Relaxed crystal structures

Co5B16 (Pmma), relaxed in r2SCAN:
{"group": "Pmma", "cell": {"a": 18.946, "b": 2.92, "c": 5.426}, "sites": [["Co", "2a", 0, 0, 0], ["Co", "4i", 0.1539, 0, 0.4285], ["Co", "4j", 0.1834, 0.5, 0.0488], ["B", "2e", 0.25, 0, 0.2142], ["B", "2f", 0.25, 0.5, 0.3905], ["B", "4i", 0.0686, 0, 0.6945], ["B", "4i", 0.105, 0, 0.0168], ["B", "4i", 0.1619, 0, 0.7889], ["B", "4j", 0.009, 0.5, 0.7073], ["B", "4j", 0.0713, 0.5, 0.4933], ["B", "4j", 0.077, 0.5, 0.1778], ["B", "4j", 0.2026, 0.5, 0.668]]}

MgCoB4 (Pbam), relaxed in r2SCAN:
{"group": "Pbam", "cell": {"a": 5.784, "b": 11.13, "c": 3.13}, "sites": [["Mg", "4g", 0.128, 0.1505, 0], ["Co", "4g", 0.1388, 0.4101, 0], ["B", "4h", 0.2912, 0.3153, 0.5], ["B", "4h", 0.364, 0.4703, 0.5], ["B", "4h", 0.3867, 0.0486, 0.5], ["B", "4h", 0.4797, 0.1938, 0.5]]}

LiCoB4 (Pbam), relaxed in r2SCAN:
{"group": "Pbam", "cell": {"a": 5.708, "b": 11.108, "c": 3.065}, "sites": [["Li", "4g", 0.1229, 0.1528, 0], ["Co", "4g", 0.1308, 0.4147, 0], ["B", "4h", 0.2885, 0.3136, 0.5], ["B", "4h", 0.3694, 0.4675, 0.5], ["B", "4h", 0.3816, 0.0504, 0.5], ["B", "4h", 0.4765, 0.1955, 0.5]]}

CrCoB8 (P2/m), relaxed in r2SCAN:
{"group": "P2/m", "cell": {"a": 5.339, "b": 2.928, "c": 4.651, "beta": 90.44}, "sites": [["Cr", "1a", 0, 0, 0], ["Co", "1h", 0.5, 0.5, 0.5], ["B", "2m", 0.3135, 0, 0.2438], ["B", "2m", 0.6258, 0, 0.151], ["B", "2n", 0.8075, 0.5, 0.2598], ["B", "2n", 0.1215, 0.5, 0.3464]]}

LiUCo2B8 (Pmc21), relaxed in r2SCAN:
{"group": "Pmc2_1", "cell": {"a": 3.282, "b": 5.818, "c": 11.271}, "sites": [["U", "2a", 0, 0.8795, 0.15], ["Li", "2a", 0, 0.627, 0.8481], ["Co", "2a", 0, 0.8829, 0.4104], ["Co", "2a", 0, 0.6123, 0.5888], ["B", "2b", 0.5, 0.0376, 0.3146], ["B", "2b", 0.5, 0.4676, 0.6849], ["B", "2b", 0.5, 0.1096, 0.4631], ["B", "2b", 0.5, 0.3848, 0.5306], ["B", "2b", 0.5, 0.1455, 0.0441], ["B", "2b", 0.5, 0.3742, 0.9491], ["B", "2b", 0.5, 0.2346, 0.1917], ["B", "2b", 0.5, 0.2726, 0.8093]]}

TiCoB4 (Pbam), relaxed in r2SCAN:
{"group": "Pbam", "cell": {"a": 5.687, "b": 11.024, "c": 3.073}, "sites": [["Ti", "4g", 0.1294, 0.152, 0], ["Co", "4g", 0.1386, 0.4103, 0], ["B", "4h", 0.2934, 0.3122, 0.5], ["B", "4h", 0.3695, 0.4677, 0.5], ["B", "4h", 0.3833, 0.0492, 0.5], ["B", "4h", 0.48, 0.1954, 0.5]]}

CaCo2B6 (Immm), relaxed in r2SCAN:
{"group": "Immm", "cell": {"a": 6.207, "b": 8.21, "c": 3.096}, "sites": [["Ca", "2a", 0, 0, 0], ["Co", "4h", 0, 0.3405, 0.5], ["B", "4f", 0.14, 0.5, 0], ["B", "8n", 0.2345, 0.3047, 0]]}

CaFeCoB6 (Imm2), relaxed in r2SCAN:
{"group": "Imm2", "cell": {"a": 3.068, "b": 6.335, "c": 8.199}, "sites": [["Ca", "2a", 0, 0, 0], ["Co", "2b", 0, 0.5, 0.8439], ["Fe", "2b", 0, 0.5, 0.1583], ["B", "4d", 0, 0.1401, 0.5003], ["B", "4d", 0, 0.2326, 0.3047], ["B", "4d", 0, 0.2389, 0.6957]]}

ScVCoB6 (Pbam), relaxed in r2SCAN:
{"group": "Pbam", "cell": {"a": 8.682, "b": 10.933, "c": 3.129}, "sites": [["Sc", "4g", 0.8198, 0.0872, 0], ["V", "4g", 0.4449, 0.1269, 0], ["Co", "4g", 0.1427, 0.182, 0], ["B", "4h", 0.0543, 0.0652, 0.5], ["B", "4h", 0.2552, 0.0808, 0.5], ["B", "4h", 0.2982, 0.2364, 0.5], ["B", "4h", 0.1283, 0.3193, 0.5], ["B", "4h", 0.4804, 0.2863, 0.5], ["B", "4h", 0.098, 0.4739, 0.5]]}

VCoAlB6 (Pbam), relaxed in r2SCAN:
{"group": "Pbam", "cell": {"a": 8.831, "b": 10.665, "c": 3.085}, "sites": [["Al", "4g", 0.7911, 0.0829, 0], ["V", "4g", 0.4468, 0.1275, 0], ["Co", "4g", 0.1452, 0.1818, 0], ["B", "4h", 0.0626, 0.0589, 0.5], ["B", "4h", 0.2567, 0.0777, 0.5], ["B", "4h", 0.3007, 0.2443, 0.5], ["B", "4h", 0.128, 0.3185, 0.5], ["B", "4h", 0.4811, 0.293, 0.5], ["B", "4h", 0.0957, 0.4741, 0.5]]}

ScVCoB6 (Pmma), relaxed in r2SCAN:
{"group": "Pmma", "cell": {"a": 5.834, "b": 3.125, "c": 8.162}, "sites": [["V", "2a", 0, 0, 0], ["Co", "2e", 0.25, 0, 0.2766], ["Sc", "2e", 0.25, 0, 0.6397], ["B", "2f", 0.25, 0.5, 0.0923], ["B", "2f", 0.25, 0.5, 0.8802], ["B", "4j", 0.0101, 0.5, 0.2138], ["B", "4j", 0.0937, 0.5, 0.418]]}

ScVCoB6 (P2/m), relaxed in r2SCAN:
{"group": "P2/m", "cell": {"a": 5.831, "b": 3.131, "c": 16.34, "beta": 89.77}, "sites": [["Sc", "2m", 0.6284, 0, 0.1022], ["Sc", "2m", 0.1277, 0, 0.2408], ["V", "2m", 0.3775, 0, 0.423], ["V", "2m", 0.874, 0, 0.4235], ["Co", "2m", 0.1357, 0, 0.0615], ["Co", "2m", 0.6262, 0, 0.2818], ["B", "2n", 0.3648, 0.5, 0.0221], ["B", "2n", 0.8856, 0.5, 0.0319], ["B", "2n", 0.2861, 0.5, 0.1281], ["B", "2n", 0.9747, 0.5, 0.1312], ["B", "2n", 0.4728, 0.5, 0.2112], ["B", "2n", 0.7851, 0.5, 0.2127], ["B", "2n", 0.3853, 0.5, 0.3137], ["B", "2n", 0.8688, 0.5, 0.3142], ["B", "2n", 0.6265, 0.5, 0.3719], ["B", "2n", 0.1261, 0.5, 0.3629], ["B", "2n", 0.6275, 0.5, 0.4752], ["B", "2n", 0.1232, 0.5, 0.471]]}
